Relaxed structures: Pbca HfO2(011) on Fm-3m ZrO2(110)

1 cell of HfO2(011) on 3 of ZrO2(110), with [100] along [001]; the film is strained by +0.9% and −4.2% in the plane and +1.5% along its normal. The learned potential PET-MAD placed the film on the substrate, for up to three pairs of terminations. DFT then relaxed up to 6 Å on each side of the interface, with the rest of the substrate held and the rest of the film rigid, and the same atoms of each slab alone.

The interface (32 Hf, 130 O and 33 Zr atoms), relaxed in r2SCAN+rVV10:
195
Lattice="0 5.0807 0 -10.7778 0 0 0 0 51.2" pbc="T T F"
O -8.981 1.227 6.561
O -5.389 1.227 6.561
O -1.796 1.227 6.561
O -8.982 3.863 6.56
O -5.389 3.863 6.56
O -1.797 3.863 6.56
Zr -7.184 5.079 6.824
Zr -3.592 5.079 6.824
Zr 0.001 5.079 6.824
Zr -8.98 2.539 8.215
Zr -5.387 2.539 8.215
Zr -1.795 2.539 8.215
O -7.184 1.272 8.397
O -3.592 1.272 8.397
O 0.001 1.272 8.397
O -10.776 3.796 8.396
O -7.184 3.796 8.396
O -3.591 3.796 8.396
O -8.981 1.271 10.191
O -5.388 1.271 10.191
O -1.796 1.271 10.191
O -8.981 3.819 10.191
O -5.389 3.819 10.191
O -1.796 3.819 10.191
Zr -7.186 0 10.264
Zr -3.593 0 10.264
Zr 0 0 10.264
O -7.185 1.27 11.98
O -3.593 1.27 11.98
O 0 1.27 11.98
Zr -8.982 2.54 11.98
Zr -5.389 2.54 11.98
Zr -1.796 2.54 11.98
O -7.185 3.811 11.98
O -3.593 3.811 11.98
O 0 3.811 11.98
Zr -7.185 0 13.776
Zr -3.593 0 13.776
Zr 0 0 13.776
O -8.982 1.27 13.776
O -5.389 1.27 13.776
O -1.796 1.27 13.776
O -8.982 3.811 13.776
O -5.389 3.811 13.776
O -1.796 3.811 13.776
O -7.185 1.27 15.572
O -3.593 1.27 15.572
O 0 1.27 15.572
Zr -8.982 2.54 15.572
Zr -5.389 2.54 15.572
Zr -1.796 2.54 15.572
O -7.185 3.811 15.572
O -3.593 3.811 15.572
O 0 3.811 15.572
Zr -7.185 0 17.369
Zr -3.593 0 17.369
Zr 0 0 17.369
O -8.982 1.27 17.369
O -5.389 1.27 17.369
O -1.796 1.27 17.369
O -8.982 3.811 17.369
O -5.389 3.811 17.369
O -1.796 3.811 17.369
O -7.185 1.27 19.165
O -3.593 1.27 19.165
O 0 1.27 19.165
Zr -8.982 2.54 19.165
Zr -5.389 2.54 19.165
Zr -1.796 2.54 19.165
O -7.185 3.811 19.165
O -3.593 3.811 19.165
O 0 3.811 19.165
O -1.858 1.183 20.802
Zr -3.598 0.009 20.95
Zr -0.025 0.032 20.882
O -5.448 3.73 20.939
O -5.309 1.185 20.961
O -9.012 1.283 21.039
O -9.008 3.807 20.985
Zr -7.113 5.027 20.956
O -1.623 3.693 21.12
O -0.435 0.845 22.733
O -7.036 1.303 22.716
Zr -8.772 2.483 22.747
O -3.66 3.804 22.679
O -7.182 3.865 22.777
O -3.485 1.267 22.853
Zr -1.765 2.488 22.885
Zr -5.334 2.561 22.953
O -10.526 3.358 23.24
O -9.083 0.843 24.081
O -1.903 3.801 24.438
Zr -7.139 0.156 24.535
Zr -0.066 4.91 24.507
Zr -3.67 4.999 24.472
O -5.371 1.247 24.584
O -5.342 3.809 24.655
O -1.684 1.205 24.9
O -8.066 3.492 25.128
O -7.969 1.05 26.424
O -3.397 4.975 26.555
O -0.048 4.77 26.691
Hf -7.219 2.942 26.823
Hf -1.682 0.993 26.904
O -5.445 2.003 27.334
O -10.706 2.099 27.307
O -5.942 4.502 27.46
O -2.307 2.748 27.624
Hf -4.182 3.488 27.803
Hf -9.323 0.75 27.927
O -8.531 3.851 28.019
O -1.665 0.177 28.823
Hf -0.628 3.384 28.753
Hf -5.825 0.795 29.026
O -7.668 1.607 28.951
O -4.218 2.112 29.479
O -4.144 4.63 29.532
O -10.02 2.07 29.703
O -9.992 4.677 29.718
O -6.504 4.005 29.994
Hf -8.389 3.346 30.089
O -1.743 2.77 30.346
Hf -2.756 0.879 30.413
O -5.905 1.396 31.137
Hf -4.932 3.327 31.139
Hf -10.097 0.887 31.451
O -1.19 0.218 31.577
O -8.483 4.66 31.757
O -8.369 2.135 31.88
O -3.513 4.668 32
O -3.419 2.102 32.113
O -10.694 2.774 32.31
Hf -1.804 3.418 32.42
Hf -6.99 0.795 32.739
O -6.028 3.933 32.714
O -10.086 0.279 33.508
Hf -9.125 3.419 33.486
Hf -3.533 0.793 33.805
O -5.421 1.437 33.916
O -1.918 2.108 34.112
O -1.822 4.624 34.225
O -7.745 2.08 34.345
O -7.652 4.645 34.458
O -4.147 3.984 34.653
Hf -6.033 3.336 34.764
Hf -0.442 0.877 35.083
O -10.252 2.809 35.061
Hf -2.578 3.333 35.831
O -3.547 1.402 35.853
Hf -7.765 0.879 36.148
O -9.649 0.223 36.256
O -6.145 4.649 36.455
O -6.053 2.135 36.569
O -1.198 4.668 36.689
O -1.104 2.102 36.802
O -8.379 2.774 36.999
Hf -10.267 3.418 37.109
Hf -4.675 0.795 37.428
O -3.713 3.933 37.403
O -7.771 0.279 38.197
Hf -6.809 3.419 38.175
Hf -1.218 0.793 38.494
O -3.106 1.437 38.605
O -10.38 2.108 38.8
O -10.284 4.624 38.914
O -5.43 2.08 39.034
O -5.336 4.645 39.147
O -1.832 3.998 39.323
Hf -3.705 3.335 39.469
Hf -8.869 0.892 39.783
O -7.87 2.796 39.793
Hf -0.266 3.315 40.471
O -1.326 1.494 40.551
Hf -5.42 0.832 40.81
O -7.304 0.143 40.903
O -3.795 4.673 41.136
O -3.885 2.193 41.299
O -9.578 2.11 41.426
O -9.683 4.688 41.382
Hf -8.054 3.462 41.89
O -6.273 2.479 42.116
O -1.284 4.14 42.065
Hf -2.449 0.905 42.225
O -5.42 0.204 42.862
Hf -4.47 3.444 43.079
Hf -9.763 0.695 43.177
O -0.731 1.692 43.248
O -7.971 4.783 43.503
O -8.482 2.22 43.661
O -3.043 2.196 43.705
Hf -6.686 1.355 43.847
O -2.986 4.698 43.844
Hf -1.385 3.479 43.918
O -10.615 4.529 44.499
O -5.559 2.752 44.617

The strained slab of Pbca HfO2(011) alone (32 Hf and 64 O atoms), relaxed in r2SCAN+rVV10:
96
Lattice="0 5.0807 0 -10.7778 0 0 0 0 32" pbc="T T F"
O -8.255 1.47 6.851
O -3.198 4.761 6.961
Hf -1.653 0.742 7.53
Hf -7.127 2.867 7.611
O -0.053 4.608 7.621
O -10.771 2.029 7.755
O -5.334 2 7.796
O -5.841 4.516 7.983
O -2.308 2.518 8.225
Hf -4.049 3.523 8.29
Hf -9.347 0.784 8.386
O -8.403 4.018 8.599
Hf -0.588 3.32 9.233
O -1.756 0.082 9.389
O -7.541 1.752 9.352
Hf -5.761 0.765 9.573
O -4.237 2.119 10.034
O -4.129 4.62 10.081
O -9.931 2.033 10.162
O -10.024 4.633 10.326
O -6.514 4.074 10.561
Hf -8.398 3.396 10.654
O -1.711 2.731 10.911
Hf -2.766 0.906 10.981
O -5.933 1.418 11.671
Hf -4.939 3.333 11.676
Hf -10.114 0.89 11.991
O -1.204 0.225 12.136
O -8.487 4.678 12.317
O -8.378 2.143 12.425
O -3.522 4.677 12.544
O -3.428 2.111 12.658
O -10.703 2.783 12.854
Hf -1.813 3.427 12.964
Hf -6.999 0.804 13.283
O -6.037 3.942 13.258
Hf -9.134 3.428 14.03
O -10.095 0.288 14.053
Hf -3.542 0.802 14.349
O -5.43 1.446 14.46
O -1.927 2.116 14.656
O -1.831 4.632 14.77
O -7.754 2.089 14.889
O -7.661 4.653 15.002
O -4.156 3.993 15.197
Hf -6.042 3.344 15.308
Hf -0.451 0.885 15.627
O -10.261 2.818 15.605
O -3.556 1.411 16.397
Hf -2.587 3.342 16.375
Hf -7.774 0.887 16.692
O -9.658 0.232 16.8
O -6.154 4.658 16.999
O -6.063 2.143 17.113
O -1.206 4.677 17.233
O -1.113 2.111 17.346
O -8.388 2.783 17.543
Hf -10.275 3.427 17.653
O -3.722 3.942 17.947
Hf -4.684 0.804 17.972
O -7.78 0.288 18.741
Hf -6.818 3.428 18.719
Hf -1.227 0.802 19.038
O -3.115 1.446 19.149
O -10.389 2.116 19.345
O -10.293 4.632 19.458
O -5.439 2.089 19.578
O -5.345 4.653 19.691
O -1.841 4.007 19.868
Hf -3.714 3.344 20.013
Hf -8.877 0.901 20.327
O -7.879 2.805 20.337
Hf -0.275 3.324 21.016
O -1.335 1.503 21.095
O -7.313 0.151 21.447
Hf -5.429 0.841 21.354
O -3.804 4.682 21.68
O -3.894 2.202 21.843
O -9.692 4.697 21.926
O -9.587 2.119 21.97
Hf -8.063 3.47 22.434
O -1.293 4.148 22.61
O -6.282 2.488 22.66
Hf -2.458 0.914 22.769
O -5.429 0.212 23.406
Hf -4.479 3.453 23.623
Hf -9.772 0.704 23.722
O -0.74 1.7 23.792
O -7.98 4.792 24.048
O -8.491 2.229 24.206
O -3.052 2.205 24.249
Hf -6.695 1.363 24.391
O -2.995 4.707 24.388
Hf -1.394 3.488 24.462
O -10.624 4.538 25.044
O -5.568 2.761 25.162
